Relaxed structures from a DFT study of H2O adsorbed on fluorinated bixbyite Y2O3(111), with 9.3 F per nm²

They can include metastable forms and reference structures, such as a clean host or a free molecule. Learned potentials proposed many of the starting structures, and made any amorphous part.

A slab (F18H2O64Y48), relaxed in r2SCAN+rVV10 with the first 40 atoms held:
132
Lattice="14.9658 0 0 -7.4829 12.9608 0 0 0 25" pbc="T T F"
O -0.028 6.558 5
O -1.793 9.699 5
O 1.81 9.658 5.001
O 3.585 6.307 5.317
O -3.818 6.697 5.316
O 0.222 12.912 5.317
O 9.199 3.11 5.449
O 7.665 6.412 5.45
O 10.955 0.029 5.457
O 5.573 3.434 5.451
O 2.027 3.454 5.459
O 9.457 9.473 5.458
Y 7.277 2.026 5.811
Y 9.565 5.29 5.811
Y 5.596 5.64 5.811
Y -0.003 8.639 5.75
Y -1.866 5.791 5.893
Y 3.393 8.45 5.894
Y -1.538 11.675 5.894
Y 11.103 2.109 6.04
Y 3.754 2.286 6.041
Y 1.62 5.535 6.039
Y 7.582 8.562 6.041
Y -3.504 8.785 6.039
Y 1.873 11.597 6.039
Y 0.318 2.337 6.259
Y -5.621 11.512 6.259
Y 5.294 12.068 6.259
O 1.976 0.774 6.368
O 13.301 1.325 6.368
O 7.161 10.857 6.368
O 5.379 0.816 6.641
O 11.563 4.25 6.64
O 5.496 7.889 6.642
O -0.355 4.382 6.806
O 3.86 10.463 6.805
O -3.515 11.072 6.805
O -1.696 7.598 7.076
O 1.743 7.694 7.076
O -0.058 10.624 7.076
O 7.547 2.289 7.984
O 5.677 5.309 7.973
O 9.228 5.398 7.981
O 11.055 1.893 8.202
O 3.575 2.446 8.216
O 7.795 8.619 8.212
O 2.051 12.116 8.338
O 0.32 2.216 8.426
O 1.982 5.156 8.351
O -4.038 8.644 8.353
O -5.744 11.553 8.421
O 5.407 12.132 8.421
Y 11.04 4.178 8.829
Y 5.819 7.449 8.82
Y 2.062 0.865 8.852
Y 5.587 1.321 8.909
Y 13.175 1.357 8.853
Y 7.199 10.741 8.854
Y 0.012 4.371 9.014
Y -3.711 10.756 8.995
Y 3.691 10.786 8.992
Y 9.123 1.188 9.11
Y 3.938 4.465 9.133
Y 9.362 7.298 9.133
Y 7.485 4.315 9.153
Y 1.854 7.304 9.196
Y -2.103 7.696 9.197
Y 0.237 10.917 9.186
O -3.514 12.894 9.608
F -0.003 0.006 9.694
O 7.26 0.035 9.738
O -1.97 3.472 9.682
O -0.194 6.554 9.694
O 1.921 9.541 9.7
O 5.455 9.507 9.67
O -1.73 9.842 9.692
O 11.287 6.219 9.846
O 3.917 6.671 9.83
O 5.681 3.295 9.902
O 9.345 3.312 9.956
O 7.42 6.414 9.966
O 12.905 0.993 11.126
O 1.918 1.2 11.166
O 7.58 10.696 11.17
O 0.187 4.259 11.312
O -3.93 10.689 11.315
O 3.767 11.018 11.295
O 9.442 0.944 11.364
O 3.558 4.266 11.388
O 9.383 7.719 11.379
O 5.578 1.136 11.536
O 1.821 7.482 11.496
O -1.957 7.657 11.515
O 0.098 10.841 11.5
F 5.664 7.576 11.634
O 7.482 4.28 11.699
F 11.196 4.261 11.701
Y 3.738 0.019 11.807
Y 5.617 9.828 11.826
Y 0.002 0.105 11.903
Y -1.73 3.146 11.895
Y -0.062 6.468 11.942
Y 1.909 9.7 11.949
Y -1.845 9.794 11.938
Y 7.412 0.019 11.964
Y 5.526 3.238 12.045
Y 3.642 6.419 12.02
Y -3.74 6.56 12.03
Y 9.29 3.129 12.093
Y 7.555 6.427 12.095
Y 11.23 0.011 12.254
Y 9.311 9.759 12.251
Y 1.786 3.167 12.383
O -0.158 1.997 12.944
F -1.842 5.318 12.93
F 3.812 8.733 12.914
F -0.006 8.662 13.03
F -1.993 11.839 12.983
F 5.751 11.868 13.014
F -5.713 11.997 13.036
F 11.265 2.134 13.138
F 5.492 5.467 13.074
F 9.428 5.522 13.109
F 7.43 8.699 13.129
F 7.629 1.994 13.178
F 3.69 2.077 13.169
F 1.845 5.423 13.175
F -3.836 8.664 13.23
F 2.023 11.812 13.229
H 0.623 2.343 14.406
O 1.399 2.864 14.762
H 1.998 2.244 15.188
